Relaxed structures from a DFT study of Mo on Zr's site at the I2 stacking fault on (0001) in Zr (P63/mmc)

They can include metastable forms and reference structures, such as a clean host or a free molecule. Learned potentials proposed many of the starting structures, and made any amorphous part.

A guest at one site (MoZr119), relaxed in r2SCAN:
120
Lattice="9.7341 -5.62 0 0 11.24 0 -1.6224 -0.9367 25.819" pbc="T T T"
Zr 6.498 -3.755 2.563
Zr 1.627 -0.943 2.57
Zr 4.861 -0.926 2.57
Zr 8.097 -0.947 2.571
Zr -0.003 1.881 2.57
Zr 3.229 1.864 2.565
Zr 6.497 1.865 2.569
Zr 1.629 4.673 2.57
Zr 4.864 4.694 2.569
Zr 8.099 4.676 2.57
Zr -0.003 7.505 2.563
Zr 3.229 7.486 2.571
Zr 4.866 -2.816 5.124
Zr 4.855 2.803 5.123
Zr -0.006 5.622 5.124
Zr 8.117 -2.819 5.157
Zr -0.006 -0.004 5.157
Zr 3.229 -0.012 5.159
Zr 6.481 -0.005 5.16
Zr 1.604 2.802 5.159
Zr 8.103 2.816 5.155
Zr 3.236 5.615 5.16
Zr 6.49 5.609 5.155
Zr 1.617 8.44 5.157
Zr 6.444 -3.733 7.714
Zr 4.835 -0.96 7.737
Zr 8.122 -0.947 7.732
Zr 3.264 1.885 7.717
Zr 6.469 1.889 7.731
Zr 1.586 4.668 7.737
Zr 4.871 4.658 7.731
Zr -0.01 7.447 7.714
Zr 3.241 7.507 7.732
Zr 1.537 -0.901 7.792
Zr -0.011 1.782 7.792
Zr 8.172 4.718 7.782
Zr 4.864 -2.823 10.324
Zr 8.11 -2.83 10.29
Mo -0.027 -0.015 10.312
Zr 3.187 -0.015 10.301
Zr 6.473 -0.005 10.3
Zr 1.581 2.768 10.301
Zr 4.838 2.793 10.323
Zr 8.106 2.828 10.287
Zr -0.013 5.623 10.324
Zr 3.232 5.608 10.3
Zr 6.502 5.606 10.287
Zr 1.604 8.439 10.29
Zr 8.168 -4.695 12.788
Zr 1.618 0.934 12.829
Zr 0.018 9.421 12.788
Zr 3.285 -1.88 12.907
Zr 6.531 -1.87 12.886
Zr 4.866 0.926 12.885
Zr 8.119 0.973 12.88
Zr 6.483 3.743 12.896
Zr 0.014 3.785 12.907
Zr 3.235 3.751 12.885
Zr 4.902 6.545 12.88
Zr 1.646 6.591 12.886
Zr 6.528 -3.755 15.443
Zr 1.627 -0.929 15.444
Zr 0.009 1.873 15.444
Zr 8.132 4.695 15.436
Zr 0.012 7.531 15.443
Zr 4.883 -0.937 15.48
Zr 8.129 -0.919 15.482
Zr 3.233 1.867 15.453
Zr 6.493 1.881 15.478
Zr 1.63 4.697 15.48
Zr 4.876 4.682 15.478
Zr 3.269 7.499 15.482
Zr 8.12 -4.68 18.047
Zr 0.007 9.372 18.047
Zr 3.247 -1.864 18.066
Zr 6.495 -1.874 18.058
Zr 1.625 0.938 18.052
Zr 4.875 0.942 18.059
Zr 8.122 0.945 18.058
Zr 0.009 3.744 18.066
Zr 3.253 3.751 18.059
Zr 6.501 3.753 18.064
Zr 1.624 6.562 18.058
Zr 4.879 6.561 18.058
Zr 6.495 -3.746 20.632
Zr 1.625 -0.934 20.636
Zr 4.872 -0.934 20.64
Zr 8.116 -0.934 20.635
Zr 0.003 1.874 20.636
Zr 3.247 1.875 20.63
Zr 6.493 1.876 20.639
Zr 1.627 4.686 20.64
Zr 4.871 4.685 20.639
Zr 8.117 4.686 20.63
Zr 0.004 7.497 20.632
Zr 3.249 7.495 20.635
Zr 8.112 -4.688 23.219
Zr 3.245 -1.877 23.222
Zr 6.494 -1.872 23.221
Zr 1.627 0.939 23.218
Zr 4.864 0.939 23.221
Zr 8.113 0.932 23.219
Zr -0.003 3.748 23.222
Zr 3.245 3.743 23.221
Zr 6.495 3.75 23.222
Zr 1.626 6.559 23.221
Zr 4.864 6.56 23.219
Zr -0.004 9.369 23.219
Zr 6.49 -3.747 25.8
Zr -1.623 -0.937 25.813
Zr 1.621 -0.937 25.801
Zr 4.867 -0.938 25.804
Zr 8.11 -0.937 25.809
Zr -0.001 1.872 25.801
Zr 3.243 1.873 25.808
Zr 6.489 1.874 25.8
Zr 1.621 4.684 25.804
Zr 4.867 4.682 25.8
Zr 0 7.494 25.8
Zr 3.244 7.492 25.809

A guest at one site (MoZr119), relaxed in r2SCAN:
120
Lattice="9.7341 -5.62 0 0 11.24 0 -1.6224 -0.9367 25.819" pbc="T T T"
Zr 0.013 0.007 0.001
Zr 3.246 -0.004 -0.002
Zr 1.619 2.813 -0.002
Zr 8.113 -0.949 2.542
Zr 3.235 7.5 2.542
Zr 6.498 -3.752 2.585
Zr 1.639 -0.931 2.595
Zr 4.866 -0.918 2.57
Zr 0.013 1.885 2.595
Zr 3.256 1.88 2.582
Zr 6.505 1.883 2.567
Zr 1.638 4.673 2.57
Zr 4.883 4.692 2.567
Zr 8.121 4.688 2.592
Zr -0.001 7.503 2.585
Zr 4.859 -2.794 5.114
Zr 6.543 -0.003 5.11
Zr 4.845 2.797 5.126
Zr 0.01 5.605 5.114
Zr 3.269 5.668 5.11
Zr 8.118 -2.795 5.153
Zr 0.011 0.006 5.172
Zr 3.293 0.076 5.234
Zr 1.712 2.814 5.234
Zr 8.093 2.801 5.178
Zr 6.473 5.609 5.178
Zr 1.639 8.428 5.153
Zr 6.399 -3.78 7.718
Zr 1.587 -0.975 7.704
Zr 4.883 -1.025 7.705
Zr 8.074 -0.903 7.728
Mo 2.808 1.621 7.701
Zr 6.142 1.768 7.731
Zr -0.051 1.862 7.704
Zr 4.602 4.435 7.731
Zr 8.01 4.625 7.722
Zr 1.554 4.741 7.705
Zr -0.074 7.431 7.718
Zr 3.255 7.444 7.728
Zr 0.029 0.016 10.247
Zr 3.313 0.083 10.153
Zr 1.728 2.828 10.153
Zr 4.876 -2.785 10.335
Zr 8.126 -2.82 10.283
Zr 6.536 -0.01 10.332
Zr 8.109 2.79 10.257
Zr 0.026 5.615 10.335
Zr 6.471 5.628 10.257
Zr 3.259 5.665 10.332
Zr 1.621 8.447 10.283
Zr 4.904 2.831 10.364
Zr 1.649 0.952 12.821
Zr 8.127 -4.685 12.864
Zr 6.526 -1.872 12.911
Zr 3.266 -1.847 12.852
Zr 4.871 0.925 12.883
Zr 8.124 0.969 12.9
Zr 0.033 3.752 12.852
Zr 3.236 3.756 12.883
Zr 6.5 3.753 12.887
Zr 1.642 6.588 12.911
Zr 4.901 6.551 12.9
Zr 0.007 9.381 12.864
Zr 1.638 -0.922 15.446
Zr 0.021 1.88 15.446
Zr 6.52 -3.75 15.482
Zr 4.881 -0.932 15.473
Zr 8.147 -0.927 15.472
Zr 3.254 1.879 15.462
Zr 6.497 1.877 15.479
Zr 1.634 4.693 15.473
Zr 4.874 4.688 15.479
Zr 8.133 4.695 15.472
Zr 0.012 7.521 15.482
Zr 3.271 7.519 15.472
Zr 1.631 0.942 18.05
Zr 8.127 -4.675 18.064
Zr 3.252 -1.861 18.059
Zr 6.502 -1.865 18.063
Zr 4.879 0.945 18.067
Zr 8.125 0.941 18.068
Zr 0.014 3.747 18.059
Zr 3.258 3.753 18.067
Zr 6.504 3.755 18.064
Zr 1.636 6.563 18.063
Zr 4.878 6.566 18.068
Zr 0.015 9.376 18.064
Zr 6.501 -3.738 20.644
Zr 1.632 -0.925 20.64
Zr 4.88 -0.933 20.639
Zr 8.12 -0.934 20.641
Zr 0.015 1.876 20.64
Zr 3.25 1.876 20.639
Zr 6.5 1.884 20.643
Zr 1.632 4.693 20.639
Zr 4.881 4.688 20.643
Zr 8.12 4.688 20.643
Zr 0.013 7.499 20.644
Zr 3.252 7.499 20.641
Zr 8.121 -4.682 23.226
Zr 3.248 -1.869 23.223
Zr 6.497 -1.869 23.228
Zr 1.63 0.941 23.233
Zr 4.875 0.944 23.221
Zr 8.119 0.941 23.226
Zr 0.005 3.747 23.223
Zr 3.255 3.75 23.221
Zr 6.502 3.754 23.234
Zr 1.629 6.561 23.228
Zr 4.874 6.561 23.226
Zr 0.006 9.374 23.226
Zr 6.5 -3.757 25.806
Zr 3.26 -3.739 25.807
Zr 4.865 -0.929 25.796
Zr 3.254 1.879 25.807
Zr 6.497 1.876 25.811
Zr -1.608 4.693 25.807
Zr 1.628 4.678 25.796
Zr 4.873 4.689 25.811
Zr -0.003 7.508 25.806

A guest at one site (MoZr119), relaxed in r2SCAN:
120
Lattice="9.7341 -5.62 0 0 11.24 0 -1.6224 -0.9367 25.819" pbc="T T T"
Zr 4.859 -2.791 -0.001
Zr 8.131 -2.811 -0.002
Zr 3.223 0.073 0.031
Zr 1.674 2.755 0.031
Zr 4.83 2.789 0.027
Zr 0.012 5.603 -0.001
Zr 1.631 8.447 -0.002
Mo 3.471 2.004 2.54
Zr 6.496 -3.741 2.559
Zr 1.609 -0.866 2.559
Zr 4.853 -0.857 2.559
Zr 8.121 -0.947 2.557
Zr 0.054 1.827 2.559
Zr 6.469 1.856 2.554
Zr 1.684 4.631 2.559
Zr 4.842 4.674 2.554
Zr 8.096 4.674 2.556
Zr 0.008 7.496 2.559
Zr 3.241 7.506 2.557
Zr 4.849 -2.796 5.112
Zr 8.122 -2.817 5.113
Zr -0.046 -0.027 5.141
Zr 6.498 -0.023 5.131
Zr 3.212 0.063 5.076
Zr 1.661 2.751 5.076
Zr 4.814 2.779 5.061
Zr 8.085 2.795 5.12
Zr 0.004 5.598 5.112
Zr 3.229 5.639 5.131
Zr 6.463 5.604 5.12
Zr 1.621 8.442 5.113
Zr 6.483 -3.749 7.691
Zr 1.624 -0.939 7.706
Zr 4.842 -0.936 7.697
Zr 8.098 -0.939 7.712
Zr -0.002 1.876 7.706
Zr 3.224 1.861 7.689
Zr 6.478 1.871 7.706
Zr 1.611 4.661 7.697
Zr 4.859 4.675 7.706
Zr 8.101 4.677 7.718
Zr -0.006 7.489 7.691
Zr 3.236 7.482 7.712
Zr 4.861 -2.815 10.29
Zr 8.101 -2.817 10.295
Zr -0.006 -0.004 10.299
Zr 3.235 -0.007 10.298
Zr 6.477 -0.006 10.3
Zr 1.611 2.806 10.298
Zr 4.858 2.805 10.292
Zr 8.103 2.803 10.295
Zr -0.007 5.617 10.29
Zr 3.233 5.612 10.3
Zr 6.479 5.617 10.295
Zr 1.611 8.424 10.295
Zr 8.117 -4.68 12.889
Zr 3.25 -1.87 12.889
Zr 6.493 -1.872 12.888
Zr 1.626 0.939 12.89
Zr 4.873 0.941 12.89
Zr 8.118 0.938 12.89
Zr 0.006 3.749 12.889
Zr 3.251 3.749 12.89
Zr 6.493 3.749 12.887
Zr 1.625 6.559 12.888
Zr 4.872 6.561 12.89
Zr 0.005 9.369 12.889
Zr 6.495 -3.742 15.483
Zr 1.628 -0.932 15.482
Zr 4.874 -0.936 15.48
Zr 8.115 -0.935 15.481
Zr 0.007 1.876 15.482
Zr 3.247 1.875 15.48
Zr 6.495 1.879 15.482
Zr 1.626 4.689 15.48
Zr 4.875 4.685 15.482
Zr 8.115 4.685 15.479
Zr 0.007 7.496 15.483
Zr 3.247 7.495 15.481
Zr 8.113 -4.684 18.071
Zr 3.247 -1.874 18.072
Zr 6.493 -1.872 18.076
Zr 1.626 0.939 18.082
Zr 4.868 0.939 18.071
Zr 8.114 0.936 18.075
Zr 0 3.749 18.072
Zr 3.247 3.746 18.071
Zr 6.493 3.749 18.076
Zr 1.626 6.559 18.076
Zr 4.868 6.559 18.075
Zr 0 9.368 18.071
Zr 4.862 -0.934 20.645
Zr 1.622 4.678 20.645
Zr 8.119 4.688 20.648
Zr 6.491 -3.752 20.652
Zr 1.624 -0.943 20.65
Zr 8.12 -0.933 20.656
Zr -0.005 1.878 20.65
Zr 3.252 1.877 20.65
Zr 6.492 1.867 20.65
Zr 4.863 4.688 20.65
Zr -0.004 7.497 20.652
Zr 3.252 7.499 20.656
Zr 8.117 -4.677 23.236
Zr 3.231 -1.868 23.244
Zr 6.488 -1.871 23.224
Zr 1.613 0.931 23.243
Zr 4.867 0.939 23.23
Zr 8.117 0.938 23.249
Zr -0.002 3.732 23.244
Zr 3.246 3.745 23.23
Zr 6.487 3.745 23.217
Zr 1.623 6.554 23.224
Zr 4.871 6.561 23.249
Zr 0.008 9.368 23.236
Zr 4.884 -0.954 25.796
Zr 6.475 1.864 25.807
Zr 1.616 4.707 25.796
Zr 4.851 4.675 25.807
Zr 8.075 4.662 25.787

A guest at one site (MoZr119), relaxed in r2SCAN:
120
Lattice="9.7341 -5.62 0 0 11.24 0 -1.6224 -0.9367 25.819" pbc="T T T"
Zr 8.12 -0.957 2.534
Zr 1.574 -0.881 2.508
Zr 4.848 -0.936 2.538
Zr 0.024 1.804 2.508
Zr 6.504 1.883 2.548
Zr 1.613 4.666 2.538
Zr 4.883 4.692 2.548
Zr 8.149 4.705 2.504
Zr 3.232 7.511 2.534
Zr 6.473 -3.73 2.558
Zr 3.281 1.894 2.566
Zr 0.006 7.471 2.558
Zr 4.866 -2.815 5.127
Zr 8.123 -2.815 5.105
Zr 0.007 0.004 5.105
Zr 3.238 -0.006 5.114
Zr 6.486 -0.006 5.101
Zr 1.614 2.807 5.114
Zr 4.866 2.809 5.135
Zr 8.109 2.813 5.118
Zr -0.004 5.622 5.127
Zr 3.238 5.62 5.101
Zr 6.49 5.616 5.118
Zr 1.623 8.443 5.105
Zr 6.494 -3.752 7.713
Zr 1.627 -0.946 7.708
Zr 4.863 -0.931 7.707
Zr 8.099 -0.946 7.705
Zr -0.006 1.882 7.708
Zr 3.232 1.866 7.713
Zr 6.493 1.866 7.709
Zr 1.625 4.677 7.707
Zr 4.862 4.69 7.709
Zr 8.098 4.676 7.709
Zr -0.003 7.5 7.713
Zr 3.23 7.487 7.705
Zr 4.861 -2.812 10.295
Zr 8.107 -2.812 10.303
Zr -0.005 -0.003 10.288
Zr 3.241 -0.002 10.303
Zr 6.485 -0.003 10.299
Zr 1.618 2.808 10.303
Zr 4.863 2.807 10.297
Zr 8.108 2.808 10.303
Zr -0.005 5.616 10.295
Zr 3.24 5.618 10.299
Zr 6.486 5.617 10.303
Zr 1.618 8.427 10.303
Zr 8.123 -4.682 12.895
Zr 3.255 -1.869 12.896
Zr 6.499 -1.869 12.894
Zr 1.63 0.941 12.89
Zr 4.876 0.943 12.894
Zr 8.122 0.94 12.892
Zr 0.009 3.754 12.896
Zr 3.254 3.751 12.894
Zr 6.498 3.752 12.894
Zr 1.631 6.563 12.894
Zr 4.875 6.564 12.892
Zr 0.006 9.376 12.895
Zr 6.498 -3.741 15.483
Zr 1.632 -0.93 15.483
Zr 4.878 -0.932 15.489
Zr 8.118 -0.932 15.488
Zr 0.011 1.878 15.483
Zr 3.252 1.877 15.486
Zr 6.499 1.879 15.484
Zr 1.631 4.691 15.489
Zr 4.877 4.689 15.484
Zr 8.119 4.687 15.492
Zr 0.009 7.498 15.483
Zr 3.252 7.497 15.488
Zr 8.116 -4.673 18.077
Zr 3.251 -1.865 18.079
Zr 6.489 -1.875 18.083
Zr 1.622 0.937 18.074
Zr 4.878 0.936 18.078
Zr 8.118 0.946 18.073
Zr 0.011 3.748 18.079
Zr 6.489 3.747 18.079
Zr 3.25 3.757 18.078
Zr 1.621 6.557 18.083
Zr 4.878 6.557 18.073
Zr 0.011 9.365 18.077
Zr 8.114 -0.932 20.645
Zr 3.251 1.877 20.637
Zr 3.25 7.493 20.645
Zr 6.505 -3.749 20.664
Zr 1.622 -0.939 20.654
Zr 4.869 -0.937 20.67
Zr -0.002 1.874 20.654
Zr 6.493 1.88 20.653
Zr 1.623 4.686 20.67
Zr 4.874 4.684 20.653
Zr 8.125 4.691 20.664
Zr 0.006 7.508 20.664
Zr 3.23 -1.87 23.239
Zr 6.501 -1.891 23.243
Zr 4.887 0.949 23.23
Zr 8.121 0.916 23.219
Zr 1.663 0.96 23.209
Zr -0.005 3.732 23.239
Zr 3.265 3.757 23.23
Zr 1.613 6.576 23.243
Zr 4.853 6.575 23.219
Zr 8.14 -4.751 23.266
Zr 6.536 3.773 23.278
Zr -0.044 9.425 23.266
Zr 6.505 -3.836 25.796
Zr 3.236 -3.738 25.797
Zr 1.561 -0.894 25.796
Zr 4.855 -0.944 25.797
Zr 0.006 1.799 25.796
Zr 3.254 1.879 25.797
Zr 6.506 1.881 25.798
Mo 7.87 4.544 25.802
Zr -1.619 4.672 25.797
Zr 1.61 4.676 25.797
Zr 4.882 4.694 25.798
Zr -0.07 7.551 25.796
